Relaxed structures from a DFT study of Si3Ge (P-4m2) with Te on 4.17% of the Si sites (1.5×10²¹ cm⁻³); ordered alloy, periodic array of neutral dopants, site beside 2 Si and 2 Ge, at the undoped r2SCAN lattice

They can include metastable forms, forms that only their symmetry keeps from distorting, and reference structures, such as a clean host or a free molecule. Many lattices were held, and may come from another functional.

A doped cell (Ge8Si23Te), relaxed in r2SCAN on the undoped crystal's lattice:
{"group": "I-42m", "cell": {"a": 10.99, "c": 10.985}, "sites": [["Ge", "16j", 0.0024, 0.253, 0.2471], ["Si", "2a", 0, 0, 0], ["Si", "4c", 0, 0.5, 0], ["Si", "8i", 0.1238, 0.1238, 0.1215], ["Si", "8i", 0.141, 0.141, 0.637], ["Si", "8i", 0.2464, 0.2464, 0.9977], ["Si", "16j", 0.1242, 0.3756, 0.3791], ["Te", "2b", 0, 0, 0.5]]}

A doped cell (Ge8Si23Te), relaxed in r2SCAN on the undoped crystal's lattice:
{"group": "Fmm2", "cell": {"a": 15.542, "b": 15.542, "c": 10.985}, "sites": [["Ge", "8d", 0.1239, 0, 0.3747], ["Ge", "8d", 0.1419, 0, 0.8921], ["Ge", "16e", 0.1257, 0.2497, 0.8737], ["Si", "4a", 0, 0, 0.2467], ["Si", "8b", 0.25, 0.25, 0.2467], ["Si", "8c", 0, 0.1239, 0.1257], ["Si", "8c", 0, 0.1406, 0.6099], ["Si", "8c", 0, 0.2467, 0.2489], ["Si", "8d", 0.2468, 0, 0.2444], ["Si", "16e", 0.1255, 0.1281, 0.0066], ["Si", "16e", 0.1271, 0.1257, 0.5001], ["Si", "16e", 0.2496, 0.1259, 0.6258], ["Te", "4a", 0, 0, 0.7462]]}
